Relaxed crystal structures

Mg4Rh5Hg2 (I4/mmm), relaxed in r2SCAN:
{"group": "I4/mmm", "cell": {"a": 3.108, "c": 36.197}, "sites": [["Rh", "2a", 0, 0, 0], ["Mg", "4e", 0, 0, 0.4577], ["Rh", "4e", 0, 0, 0.0843], ["Mg", "4e", 0, 0, 0.373], ["Rh", "4e", 0, 0, 0.1693], ["Hg", "4e", 0, 0, 0.2826]]}

Mg4Rh5Hg2 (P4/mmm), relaxed in r2SCAN:
{"group": "P4/mmm", "cell": {"a": 3.091, "c": 18.734}, "sites": [["Rh", "1a", 0, 0, 0], ["Mg", "2h", 0.5, 0.5, 0.0822], ["Rh", "2g", 0, 0, 0.1639], ["Mg", "2h", 0.5, 0.5, 0.2467], ["Rh", "2g", 0, 0, 0.3285], ["Hg", "2h", 0.5, 0.5, 0.4232]]}

Mg4Au5Hg2 (I4/mmm), relaxed in r2SCAN:
{"group": "I4/mmm", "cell": {"a": 3.281, "c": 37.928}, "sites": [["Au", "2a", 0, 0, 0], ["Mg", "4e", 0, 0, 0.4567], ["Au", "4e", 0, 0, 0.086], ["Mg", "4e", 0, 0, 0.3706], ["Au", "4e", 0, 0, 0.1692], ["Hg", "4e", 0, 0, 0.279]]}

Mg5Rh4Hg2 (I4/mmm), relaxed in r2SCAN:
{"group": "I4/mmm", "cell": {"a": 3.181, "c": 35.529}, "sites": [["Mg", "2a", 0, 0, 0], ["Rh", "4e", 0, 0, 0.4579], ["Mg", "4e", 0, 0, 0.0838], ["Rh", "4e", 0, 0, 0.3726], ["Mg", "4e", 0, 0, 0.1658], ["Hg", "4e", 0, 0, 0.2813]]}

Mg5Rh4Hg2 (R-3m), relaxed in r2SCAN:
{"group": "R-3m", "cell": {"a": 4.487, "c": 60.437}, "sites": [["Hg", "3a", 0, 0, 0], ["Rh", "6c", 0, 0, 0.0468], ["Mg", "6c", 0, 0, 0.0929], ["Rh", "6c", 0, 0, 0.137], ["Mg", "6c", 0, 0, 0.1842], ["Rh", "6c", 0, 0, 0.2281], ["Mg", "6c", 0, 0, 0.2748], ["Rh", "6c", 0, 0, 0.3171], ["Mg", "6c", 0, 0, 0.3613], ["Hg", "6c", 0, 0, 0.4082], ["Mg", "6c", 0, 0, 0.4542], ["Hg", "3b", 0, 0, 0.5]]}

Mg5Rh4Hg2 (P4/mmm), relaxed in r2SCAN:
{"group": "P4/mmm", "cell": {"a": 3.156, "c": 36.476}, "sites": [["Hg", "1a", 0, 0, 0], ["Mg", "2h", 0.5, 0.5, 0.0534], ["Rh", "2g", 0, 0, 0.0918], ["Mg", "2h", 0.5, 0.5, 0.1341], ["Rh", "2g", 0, 0, 0.1752], ["Mg", "2h", 0.5, 0.5, 0.2163], ["Rh", "2g", 0, 0, 0.2574], ["Mg", "2h", 0.5, 0.5, 0.2987], ["Rh", "2g", 0, 0, 0.3411], ["Mg", "2h", 0.5, 0.5, 0.3798], ["Hg", "2g", 0, 0, 0.4354], ["Hg", "1d", 0.5, 0.5, 0.5]]}
